Relaxed structures from a DFT study of F on O's site next to N on O's site in HfZrO4 (Pc)

They can include metastable forms and reference structures, such as a clean host or a free molecule. Learned potentials proposed many of the starting structures, and made any amorphous part.

A periodic cell (FHf24NO94Zr24, charge +2), relaxed in HSE06:
144
Lattice="-5.2703 -10.0914 5.0721 -5.2277 5.0457 -10.1443 5.2845 -5.0457 -10.1443" pbc="T T T"
Zr -0.114 -1.181 -17.755
O -1.356 -4.86 -16.477
O -1.351 0.187 -16.478
O -0.686 -2.179 -15.953
Hf -2.38 -6.229 -15.243
Hf 0.233 -3.823 -15.243
Hf -2.411 -1.158 -15.208
O -1.193 -4.759 -13.966
O -1.147 0.191 -13.955
O -3.749 -5.26 -13.927
O -3.785 -0.172 -13.944
O -4.395 -7.879 -13.431
N -1.526 -7.372 -13.432
O -4.521 -2.882 -13.422
O 0.732 -2.875 -13.394
O -1.905 -2.145 -13.393
Zr -2.757 -8.981 -12.673
Zr -5.365 -6.226 -12.67
Zr -0.109 -5.924 -12.68
Zr -2.776 -3.827 -12.67
Zr -0.121 -1.172 -12.671
Zr -2.755 1.178 -12.672
Zr 2.525 -3.821 -12.649
O -3.981 -10.285 -11.4
O -1.315 -9.855 -11.385
O -4.027 -5.216 -11.378
O -1.41 -4.895 -11.386
O 3.863 -4.871 -11.393
O -4.005 -0.194 -11.399
O -1.382 0.185 -11.406
O 1.247 -5.168 -11.341
O -3.263 -7.884 -10.881
O -5.931 -7.242 -10.871
O -3.329 -2.851 -10.866
O 1.94 -2.824 -10.852
O -5.95 -2.202 -10.885
O -0.699 -2.192 -10.864
O -3.344 2.178 -10.87
F -0.645 -7.19 -10.744
Hf -2.407 -11.256 -10.131
Hf 0.269 -9.023 -10.097
Hf -5.037 -8.916 -10.14
Hf -2.521 -6.176 -10.078
Hf 2.815 -6.214 -10.134
Hf -5.074 -3.862 -10.126
Hf 0.208 -3.814 -10.068
Hf -2.427 -1.171 -10.142
Hf -5.044 1.171 -10.126
O -3.789 -10.265 -8.871
O -1.157 -9.925 -8.857
O -6.44 -4.878 -8.875
O -1.185 -4.864 -8.862
O 4.084 -4.859 -8.877
O -3.799 -0.178 -8.876
O -6.439 0.176 -8.878
O -1.169 0.185 -8.875
O -3.817 -5.207 -8.849
O 1.456 -5.215 -8.847
O -4.513 -7.897 -8.365
O 0.742 -7.902 -8.368
O -1.896 -7.228 -8.354
O 3.356 -7.227 -8.363
O -7.162 -2.196 -8.37
O -1.902 -12.265 -8.34
O -7.176 -7.231 -8.341
O -4.533 -2.865 -8.336
O 0.741 -2.844 -8.313
O -1.904 -2.177 -8.329
O -4.538 2.172 -8.33
Zr -0.13 -11.29 -7.571
Zr -2.755 -8.903 -7.589
Zr 2.504 -8.894 -7.586
Zr -5.414 -6.257 -7.606
Zr -0.14 -6.23 -7.586
Zr -8.042 -3.865 -7.621
Zr 2.506 -3.859 -7.584
Zr -2.774 -3.833 -7.563
Zr -5.39 -1.173 -7.618
Zr -0.141 -1.16 -7.591
Zr -2.76 1.179 -7.601
O -4.021 -10.263 -6.328
O 1.242 -10.265 -6.335
O -1.388 -9.907 -6.32
O -4.044 -5.255 -6.323
O -9.305 -5.238 -6.338
O 1.232 -5.226 -6.32
O -6.68 -4.878 -6.344
O -1.411 -4.859 -6.309
O -4.021 -0.177 -6.326
O -1.39 0.195 -6.328
O -6.008 -2.208 -5.901
O -0.712 -12.29 -5.798
O -3.336 -7.884 -5.804
O 1.919 -7.887 -5.801
O -5.985 -7.252 -5.814
O -0.725 -7.234 -5.786
O 1.918 -2.854 -5.785
O -8.604 -2.843 -5.829
O -3.409 -2.846 -5.762
O -0.742 -2.194 -5.791
O -3.323 2.202 -5.782
Hf -5.177 -3.911 -5.162
Hf 0.198 -13.961 -5.069
Hf -5.064 -8.913 -5.074
Hf 0.191 -8.916 -5.079
Hf -7.715 -6.252 -5.069
Hf 0.186 -3.864 -5.069
Hf -2.458 -1.175 -5.084
Hf -2.433 -11.249 -5.05
Hf -2.462 -6.201 -5.046
O -3.811 -10.251 -3.795
O -1.171 -9.902 -3.796
O -9.1 -5.255 -3.813
O -6.469 -4.959 -3.834
O -3.831 -5.01 -3.783
O -1.165 -4.876 -3.787
O -3.839 -0.167 -3.79
O -1.211 0.16 -3.799
O -5.361 -2.731 -3.364
O -1.878 -12.277 -3.264
O -4.52 -7.858 -3.306
O -7.178 -7.241 -3.255
O 0.665 -2.868 -3.257
O -2.063 -2.191 -3.269
O -1.939 -7.188 -3.245
Zr -2.767 -8.904 -2.523
Zr -5.404 -6.235 -2.531
Zr -0.121 -6.241 -2.537
Zr -0.176 -1.185 -2.526
Zr -2.655 -3.92 -2.449
O -4.042 -10.276 -1.26
O -1.411 -9.913 -1.261
O -3.977 -5.266 -1.252
O -1.371 -4.884 -1.24
O -3.455 -2.809 -0.827
O -0.786 -2.237 -0.759
O -3.355 -7.926 -0.72
O -5.968 -7.219 -0.729
Hf -2.457 -11.266 0.002
Hf -5.094 -8.926 0.005
Hf -2.437 -6.272 0.009
O -3.848 -10.276 1.262
O -3.826 -5.221 1.262
O -4.571 -7.914 1.796

A periodic cell (FHf24NO94Zr24), relaxed in HSE06:
144
Lattice="-5.2703 -10.0914 5.0721 -5.2277 5.0457 -10.1443 5.2845 -5.0457 -10.1443" pbc="T T T"
Zr -0.1 -1.2 -17.713
O -1.364 -4.878 -16.495
O -1.362 0.179 -16.458
O -0.668 -2.186 -15.895
Hf 0.217 -3.974 -15.289
Hf -2.424 -6.225 -15.211
Hf -2.409 -1.191 -15.206
O -3.808 -5.232 -13.952
O -1.211 -4.807 -13.969
O -3.8 -0.187 -13.948
O -1.198 0.236 -13.937
O -4.514 -7.91 -13.402
O -1.88 -7.202 -13.418
O -4.513 -2.869 -13.412
F 0.691 -2.785 -13.402
O -1.873 -2.141 -13.375
Zr -2.736 -8.889 -12.674
Zr -5.378 -6.223 -12.677
Zr -0.079 -6.166 -12.717
Zr -2.752 -3.859 -12.685
Zr 2.565 -3.949 -12.653
Zr -2.781 1.204 -12.684
Zr -0.196 -1.038 -12.623
O -4.002 -10.261 -11.396
O -1.38 -9.905 -11.403
O -3.991 -5.228 -11.412
O 1.266 -5.237 -11.352
O 3.891 -4.891 -11.38
O -1.353 -4.837 -11.417
O -4.006 -0.181 -11.41
O -1.387 0.211 -11.394
O -3.316 -7.896 -10.857
O -5.946 -7.231 -10.866
O -0.682 -7.226 -10.851
O -3.318 -2.856 -10.865
O 1.905 -2.837 -10.904
O -5.947 -2.192 -10.861
O -0.692 -2.169 -10.876
O -3.328 2.2 -10.871
Hf -2.398 -6.213 -10.151
Hf -2.436 -11.275 -10.145
Hf -5.049 -8.905 -10.145
Hf 0.19 -8.909 -10.142
Hf 2.829 -6.242 -10.109
Hf -5.048 -3.878 -10.146
Hf 0.209 -3.858 -10.129
Hf -2.433 -1.184 -10.132
Hf -5.056 1.165 -10.14
O -3.845 -10.296 -8.858
O -1.202 -9.917 -8.874
O -3.799 -5.23 -8.877
O 1.456 -5.22 -8.853
O -6.426 -4.862 -8.877
O -1.174 -4.864 -8.875
O 4.089 -4.88 -8.855
O -3.809 -0.181 -8.895
O -6.447 0.176 -8.886
O -1.18 0.179 -8.865
O -1.953 -12.295 -8.354
O -4.541 -7.921 -8.327
O 0.715 -7.921 -8.328
O -7.168 -7.203 -8.321
O -1.91 -7.222 -8.332
O 3.345 -7.229 -8.303
O -4.533 -2.878 -8.343
O 0.73 -2.859 -8.334
O -7.176 -2.182 -8.341
O -1.909 -2.183 -8.343
O -4.539 2.168 -8.333
Zr -0.165 -11.288 -7.605
Zr -2.771 -8.902 -7.599
Zr 2.471 -8.922 -7.607
Zr -5.39 -6.22 -7.599
Zr -0.137 -6.228 -7.6
Zr -8.025 -3.867 -7.598
Zr -2.766 -3.863 -7.592
Zr 2.499 -3.868 -7.585
Zr -5.408 -1.205 -7.634
Zr -0.147 -1.19 -7.577
Zr -2.761 1.181 -7.609
O -4.023 -0.205 -6.397
O 1.218 -10.283 -6.337
O -4.041 -10.244 -6.31
O -1.413 -9.921 -6.328
O -9.276 -5.229 -6.32
O -4.022 -5.223 -6.328
O 1.235 -5.235 -6.326
O -6.649 -4.855 -6.331
O -1.392 -4.867 -6.333
O -1.407 0.196 -6.309
O -0.722 -12.301 -5.8
O -3.332 -7.893 -5.786
O 1.926 -7.917 -5.784
O -5.957 -7.223 -5.782
O -0.706 -7.24 -5.794
O -8.596 -2.859 -5.787
O -3.333 -2.853 -5.784
O 1.931 -2.861 -5.784
O -5.964 -2.183 -5.8
O -0.699 -2.195 -5.799
O -3.369 2.199 -5.809
Hf -2.455 -11.278 -5.064
Hf 0.179 -8.923 -5.069
Hf -7.696 -6.213 -5.065
Hf -2.439 -6.216 -5.063
Hf -5.062 -3.856 -5.059
Hf 0.18 -3.874 -5.078
Hf 0.191 -13.969 -5.049
Hf -5.064 -8.886 -5.03
Hf -2.481 -1.145 -5.021
O -3.815 -10.266 -3.792
O -1.195 -9.913 -3.802
O -9.065 -5.221 -3.791
O -3.822 -5.231 -3.801
O -6.449 -4.859 -3.801
O -1.193 -4.866 -3.807
N -3.851 -0.098 -3.796
O -1.146 0.154 -3.78
O -1.915 -12.279 -3.271
O -7.173 -7.224 -3.268
O -1.918 -7.226 -3.261
O 0.706 -2.875 -3.271
O -4.545 -7.909 -3.245
O -4.55 -2.879 -3.246
O -1.911 -2.186 -3.24
Zr -2.775 -8.911 -2.522
Zr -5.412 -6.215 -2.525
Zr -0.151 -6.227 -2.532
Zr -2.785 -3.861 -2.525
Zr -0.136 -1.203 -2.512
O -1.402 -9.909 -1.259
O -4.041 -5.233 -1.256
O -1.407 -4.869 -1.265
O -4.035 -10.277 -1.25
O -3.351 -7.907 -0.714
O -5.986 -7.234 -0.719
O -3.339 -2.876 -0.694
O -0.72 -2.2 -0.705
Hf -2.453 -11.263 0.01
Hf -5.086 -8.918 0.008
Hf -2.465 -6.219 -0.003
O -3.821 -10.272 1.277
O -3.851 -5.238 1.268
O -4.578 -7.919 1.816

A periodic cell (FHf24NO94Zr24, charge -1, net moment 1 μB), relaxed in HSE06:
144
Lattice="-5.2703 -10.0914 5.0721 -5.2277 5.0457 -10.1443 5.2845 -5.0457 -10.1443" pbc="T T T"
Zr -0.104 -1.194 -17.728
O -1.367 -4.872 -16.494
O -1.36 0.178 -16.474
O -0.672 -2.192 -15.936
Hf 0.211 -3.961 -15.273
Hf -2.421 -6.226 -15.214
Hf -2.408 -1.2 -15.22
O -3.813 -5.238 -13.959
O -1.202 -4.846 -13.974
O -3.818 -0.225 -13.952
O -1.223 0.255 -13.96
O -1.89 -2.239 -13.484
O -4.522 -7.91 -13.408
O -1.884 -7.211 -13.42
O -4.541 -2.888 -13.41
F 0.694 -2.783 -13.413
Zr -2.743 -8.891 -12.676
Zr -5.387 -6.228 -12.674
Zr -0.08 -6.172 -12.716
Zr -2.759 -3.865 -12.693
Zr 2.557 -3.936 -12.651
Zr -2.755 1.142 -12.669
Zr -0.281 -1.049 -12.57
O -4.006 -10.265 -11.409
O -1.384 -9.9 -11.398
O -3.999 -5.235 -11.408
O 1.263 -5.239 -11.351
O 3.889 -4.887 -11.385
O -1.355 -4.833 -11.415
O -4.002 -0.175 -11.405
O -1.333 0.358 -11.283
O -3.317 -7.89 -10.868
O -5.946 -7.236 -10.865
O -0.682 -7.224 -10.852
O -3.327 -2.841 -10.885
O 1.903 -2.845 -10.889
O -5.949 -2.19 -10.857
O -3.335 2.216 -10.86
O -0.711 -2.167 -10.84
Hf -2.446 -11.264 -10.138
Hf -5.048 -8.919 -10.136
Hf 0.188 -8.909 -10.144
Hf -2.404 -6.215 -10.149
Hf 2.825 -6.235 -10.119
Hf -5.04 -3.875 -10.146
Hf 0.207 -3.864 -10.122
Hf -2.419 -1.158 -10.145
Hf -5.048 1.177 -10.138
O -3.824 -10.248 -8.886
O -1.19 -9.919 -8.873
O -3.794 -5.218 -8.878
O 1.452 -5.22 -8.856
O -6.424 -4.856 -8.872
O -1.174 -4.865 -8.871
O 4.082 -4.874 -8.867
O -3.81 -0.173 -8.891
O -6.443 0.18 -8.886
O -1.174 0.183 -8.821
O -1.953 -12.288 -8.349
O -4.54 -7.906 -8.328
O 0.713 -7.918 -8.337
O -7.161 -7.204 -8.303
O -1.908 -7.223 -8.335
O 3.341 -7.227 -8.32
O -4.536 -2.871 -8.343
O 0.722 -2.861 -8.328
O -7.177 -2.173 -8.335
O -1.917 -2.177 -8.334
O -4.538 2.17 -8.332
Zr -0.162 -11.284 -7.606
Zr -2.782 -8.913 -7.602
Zr 2.472 -8.918 -7.611
Zr -5.396 -6.225 -7.586
Zr -0.142 -6.231 -7.597
Zr -8.023 -3.865 -7.6
Zr -2.765 -3.854 -7.59
Zr 2.497 -3.864 -7.587
Zr -5.403 -1.196 -7.632
Zr -0.152 -1.191 -7.565
Zr -2.759 1.181 -7.6
O -4.03 -0.193 -6.388
O 1.224 -10.288 -6.341
O -3.997 -10.242 -6.295
O -1.394 -9.908 -6.33
O -9.279 -5.223 -6.325
O -4.019 -5.206 -6.329
O 1.232 -5.229 -6.332
O -1.393 -4.863 -6.331
O -6.655 -4.836 -6.327
O -1.412 0.197 -6.288
O -0.729 -12.296 -5.804
O -3.332 -7.874 -5.794
O 1.904 -7.912 -5.813
O -0.707 -7.233 -5.788
O -8.599 -2.857 -5.789
O 1.931 -2.86 -5.783
O -3.337 -2.844 -5.779
O -5.963 -2.181 -5.801
O -0.699 -2.197 -5.785
O -3.366 2.202 -5.798
O -5.924 -7.165 -5.739
Hf 0.187 -13.966 -5.058
Hf -2.464 -11.263 -5.075
Hf 0.175 -8.927 -5.074
Hf -7.691 -6.215 -5.066
Hf -2.442 -6.209 -5.064
Hf -5.067 -3.857 -5.06
Hf 0.187 -3.877 -5.068
Hf -5.047 -8.887 -5.027
Hf -2.482 -1.142 -5.009
O -3.817 -10.266 -3.778
O -1.203 -9.914 -3.803
O -9.07 -5.217 -3.8
O -3.826 -5.229 -3.802
O -6.452 -4.85 -3.795
O -1.198 -4.865 -3.803
N -3.847 -0.099 -3.789
O -1.141 0.153 -3.771
O -1.923 -12.276 -3.269
O -7.182 -7.215 -3.254
O -1.926 -7.221 -3.256
O 0.718 -2.889 -3.267
O -4.543 -7.906 -3.217
O -4.548 -2.879 -3.246
O -1.908 -2.189 -3.234
Zr -2.778 -8.912 -2.51
Zr -5.418 -6.216 -2.524
Zr -0.15 -6.235 -2.535
Zr -2.784 -3.865 -2.526
Zr -0.124 -1.214 -2.514
O -1.404 -9.912 -1.251
O -4.04 -5.234 -1.257
O -1.404 -4.866 -1.264
O -4.039 -10.275 -1.24
O -3.345 -7.909 -0.698
O -5.983 -7.23 -0.712
O -3.34 -2.875 -0.699
O -0.723 -2.194 -0.705
Hf -2.443 -11.277 0.03
Hf -5.088 -8.917 0.012
Hf -2.46 -6.216 -0.002
O -3.819 -10.272 1.28
O -3.847 -5.233 1.265
O -4.578 -7.918 1.819

A periodic cell (FHf24NO94Zr24, charge +2), relaxed in DD-r2SCAN (20.5% exact exchange):
144
Lattice="-5.2573 -10.0683 5.0593 -5.2122 5.0342 -10.1186 5.2723 -5.0342 -10.1186" pbc="T T T"
Zr -0.111 -1.179 -17.71
O -1.341 -4.844 -16.435
O -1.337 0.19 -16.435
O -0.678 -2.171 -15.899
Hf -2.369 -6.212 -15.206
Hf 0.234 -3.819 -15.203
Hf -2.403 -1.153 -15.17
O -3.74 -5.257 -13.893
O -1.191 -4.75 -13.932
O -3.781 -0.18 -13.912
O -1.149 0.197 -13.922
O -4.39 -7.872 -13.388
N -1.52 -7.355 -13.388
O -4.515 -2.887 -13.376
O -1.904 -2.132 -13.351
O 0.724 -2.881 -13.348
Zr -2.746 -8.967 -12.643
Zr -5.348 -6.211 -12.638
Zr -0.098 -5.917 -12.645
Zr -2.763 -3.82 -12.637
Zr 2.524 -3.813 -12.618
Zr -0.117 -1.169 -12.639
Zr -2.745 1.174 -12.641
O -3.962 -10.267 -11.37
O -1.303 -9.829 -11.358
O -1.393 -4.88 -11.354
O 3.865 -4.856 -11.364
O -3.987 -0.197 -11.37
O -1.369 0.187 -11.378
O -4.006 -5.208 -11.35
O 1.257 -5.159 -11.312
O -3.248 -7.871 -10.842
O -5.91 -7.221 -10.831
O -3.315 -2.849 -10.825
O 1.94 -2.822 -10.811
O -5.928 -2.192 -10.843
O -0.692 -2.183 -10.824
O -3.33 2.167 -10.83
F -0.64 -7.167 -10.707
Hf -2.4 -11.23 -10.106
Hf 0.266 -9.001 -10.073
Hf -5.022 -8.898 -10.114
Hf -2.511 -6.161 -10.054
Hf 2.81 -6.196 -10.109
Hf -5.059 -3.856 -10.102
Hf -2.42 -1.166 -10.117
Hf -5.031 1.166 -10.102
Hf 0.208 -3.809 -10.044
O -3.785 -10.25 -8.852
O -6.428 -4.859 -8.856
O 4.067 -4.84 -8.857
O -3.796 -0.185 -8.857
O -6.43 0.184 -8.859
O -1.172 0.191 -8.856
O -1.161 -9.894 -8.839
O -3.813 -5.204 -8.83
O 1.446 -5.212 -8.828
O -1.188 -4.845 -8.841
O -1.903 -12.224 -8.308
O -4.506 -7.891 -8.334
O 0.734 -7.894 -8.337
O -7.163 -7.203 -8.31
O -1.894 -7.202 -8.326
O 3.34 -7.2 -8.332
O -4.528 -2.871 -8.305
O 0.731 -2.85 -8.282
O -7.151 -2.178 -8.339
O -1.907 -2.16 -8.297
O -4.534 2.155 -8.298
Zr -0.126 -11.262 -7.553
Zr -2.745 -8.886 -7.571
Zr 2.5 -8.876 -7.568
Zr -5.396 -6.241 -7.587
Zr -0.137 -6.214 -7.566
Zr -8.017 -3.858 -7.603
Zr 2.501 -3.851 -7.565
Zr -5.374 -1.17 -7.602
Zr -0.138 -1.157 -7.573
Zr -2.751 1.174 -7.583
Zr -2.764 -3.827 -7.545
O -4.001 -10.244 -6.312
O 1.25 -10.246 -6.317
O -1.374 -9.88 -6.305
O -9.271 -5.23 -6.323
O -4.025 -5.246 -6.306
O 1.238 -5.217 -6.304
O -6.654 -4.865 -6.329
O -1.399 -4.846 -6.293
O -4.003 -0.181 -6.31
O -1.378 0.197 -6.312
O -5.985 -2.2 -5.876
O -0.705 -12.258 -5.772
O -3.323 -7.87 -5.777
O 1.918 -7.872 -5.774
O -5.965 -7.233 -5.788
O -0.718 -7.214 -5.758
O 1.918 -2.852 -5.757
O -8.576 -2.841 -5.802
O -0.735 -2.185 -5.764
O -3.31 2.192 -5.754
O -3.394 -2.844 -5.734
Hf 0.198 -13.932 -5.057
Hf -5.051 -8.896 -5.062
Hf 0.192 -8.898 -5.064
Hf -7.694 -6.236 -5.059
Hf -5.161 -3.902 -5.146
Hf 0.186 -3.858 -5.056
Hf -2.451 -1.17 -5.072
Hf -2.425 -11.221 -5.038
Hf -2.455 -6.186 -5.033
O -3.808 -10.237 -3.788
O -1.173 -9.873 -3.789
O -9.084 -5.251 -3.807
O -3.829 -5.01 -3.774
O -6.459 -4.944 -3.829
O -1.17 -4.857 -3.781
O -3.831 -0.17 -3.786
O -1.214 0.169 -3.792
O -4.516 -7.854 -3.287
O -5.336 -2.741 -3.34
O -2.061 -2.173 -3.251
O -1.882 -12.238 -3.246
O -7.167 -7.213 -3.235
O -1.943 -7.161 -3.226
O 0.658 -2.873 -3.239
Zr -2.759 -8.886 -2.518
Zr -5.388 -6.219 -2.526
Zr -0.121 -6.225 -2.532
Zr -0.174 -1.181 -2.522
Zr -2.653 -3.908 -2.447
O -4.022 -10.255 -1.257
O -1.399 -9.887 -1.257
O -3.963 -5.254 -1.248
O -1.364 -4.868 -1.239
O -3.448 -2.801 -0.815
O -3.343 -7.91 -0.706
O -5.949 -7.198 -0.715
O -0.781 -2.228 -0.745
Hf -2.45 -11.238 0.001
Hf -5.081 -8.907 0.004
Hf -2.433 -6.254 0.009
O -3.846 -10.261 1.255
O -3.825 -5.217 1.257
O -4.568 -7.907 1.801

A periodic cell (FHf24NO94Zr24), relaxed in DD-r2SCAN (20.5% exact exchange):
144
Lattice="-5.2573 -10.0683 5.0593 -5.2122 5.0342 -10.1186 5.2723 -5.0342 -10.1186" pbc="T T T"
Zr -0.095 -1.195 -17.671
O -1.35 -4.863 -16.455
O -1.348 0.183 -16.418
O -0.66 -2.176 -15.842
Hf 0.219 -3.964 -15.25
Hf -2.415 -6.208 -15.175
Hf -2.401 -1.186 -15.17
O -3.804 -5.227 -13.922
O -1.212 -4.788 -13.938
O -3.795 -0.194 -13.916
O -1.198 0.239 -13.907
O -4.509 -7.903 -13.359
O -1.883 -7.174 -13.375
O -4.508 -2.873 -13.369
F 0.687 -2.791 -13.362
O -1.872 -2.128 -13.334
Zr -0.077 -6.154 -12.685
Zr -2.743 -3.851 -12.654
Zr -2.77 1.199 -12.653
Zr -2.727 -8.87 -12.644
Zr -5.361 -6.208 -12.647
Zr 2.559 -3.938 -12.624
Zr -0.19 -1.038 -12.595
O -3.982 -10.24 -11.369
O -1.367 -9.878 -11.375
O -3.972 -5.22 -11.384
O 3.889 -4.875 -11.353
O -1.341 -4.823 -11.388
O -3.985 -0.185 -11.382
O -1.372 0.215 -11.367
O 1.27 -5.228 -11.324
O 1.903 -2.833 -10.867
O -3.302 -7.881 -10.817
O -5.926 -7.211 -10.827
O -0.676 -7.205 -10.811
O -3.305 -2.853 -10.826
O -5.926 -2.182 -10.821
O -0.685 -2.161 -10.84
O -3.314 2.191 -10.832
Hf -2.429 -11.246 -10.122
Hf -5.035 -8.887 -10.122
Hf 0.19 -8.891 -10.118
Hf -2.393 -6.196 -10.127
Hf 2.822 -6.224 -10.086
Hf -5.034 -3.871 -10.121
Hf 0.208 -3.852 -10.105
Hf -2.426 -1.179 -10.109
Hf -5.043 1.161 -10.117
O -1.205 -9.886 -8.857
O -3.796 -5.225 -8.859
O -6.416 -4.844 -8.858
O -1.178 -4.845 -8.856
O -3.807 -0.189 -8.877
O -6.437 0.183 -8.868
O -3.841 -10.28 -8.841
O 1.445 -5.215 -8.835
O 4.071 -4.861 -8.838
O -1.184 0.186 -8.849
O -1.955 -12.255 -8.326
O -4.536 -7.915 -8.297
O 0.706 -7.914 -8.298
O -7.155 -7.177 -8.292
O -1.913 -7.194 -8.301
O 3.329 -7.201 -8.273
O -4.528 -2.883 -8.312
O 0.721 -2.863 -8.304
O -7.164 -2.165 -8.311
O -1.91 -2.166 -8.314
O -4.535 2.151 -8.304
Zr -0.162 -11.26 -7.588
Zr -2.761 -8.882 -7.582
Zr 2.467 -8.903 -7.591
Zr -5.373 -6.205 -7.581
Zr -0.135 -6.213 -7.582
Zr -8.001 -3.859 -7.58
Zr -2.756 -3.855 -7.575
Zr 2.494 -3.861 -7.568
Zr -5.391 -1.2 -7.616
Zr -0.145 -1.185 -7.561
Zr -2.752 1.177 -7.592
O -4.003 -0.207 -6.381
O 1.224 -10.264 -6.323
O -4.021 -10.225 -6.296
O -1.4 -9.894 -6.314
O -9.243 -5.22 -6.305
O -4.002 -5.215 -6.313
O 1.24 -5.227 -6.31
O -1.38 -4.852 -6.318
O -6.623 -4.84 -6.315
O -1.394 0.2 -6.295
O -0.718 -12.269 -5.775
O -3.319 -7.879 -5.76
O 1.925 -7.903 -5.758
O -5.937 -7.202 -5.755
O -0.7 -7.219 -5.768
O -8.569 -2.856 -5.76
O -3.32 -2.85 -5.758
O 1.929 -2.858 -5.757
O -5.944 -2.174 -5.773
O -0.693 -2.186 -5.773
O -3.357 2.192 -5.785
Hf -2.449 -11.249 -5.053
Hf 0.179 -8.905 -5.059
Hf -7.676 -6.196 -5.054
Hf -2.432 -6.199 -5.052
Hf 0.179 -3.866 -5.066
Hf 0.19 -13.939 -5.038
Hf -5.05 -8.869 -5.02
Hf -5.05 -3.85 -5.049
Hf -2.473 -1.14 -5.012
O -3.814 -10.251 -3.787
O -1.2 -9.883 -3.797
O -9.05 -5.218 -3.786
O -3.82 -5.226 -3.796
O -6.44 -4.84 -3.796
O -1.198 -4.848 -3.801
N -3.844 -0.104 -3.79
O -1.148 0.16 -3.776
O -1.918 -12.239 -3.255
O -7.163 -7.196 -3.25
O 0.696 -2.88 -3.254
O -4.542 -7.903 -3.228
O -1.921 -7.198 -3.244
O -4.547 -2.884 -3.228
O -1.912 -2.171 -3.224
Zr -2.767 -8.891 -2.518
Zr -5.397 -6.2 -2.521
Zr -0.15 -6.211 -2.527
Zr -2.776 -3.853 -2.522
Zr -0.134 -1.198 -2.509
O -1.39 -9.882 -1.257
O -4.022 -5.225 -1.255
O -1.395 -4.853 -1.262
O -4.017 -10.257 -1.248
O -3.338 -7.893 -0.701
O -5.966 -7.213 -0.705
O -3.327 -2.873 -0.681
O -0.715 -2.19 -0.691
Hf -2.448 -11.235 0.008
Hf -5.072 -8.9 0.006
Hf -2.459 -6.202 -0.005
O -3.818 -10.255 1.269
O -3.85 -5.233 1.26
O -4.573 -7.912 1.821
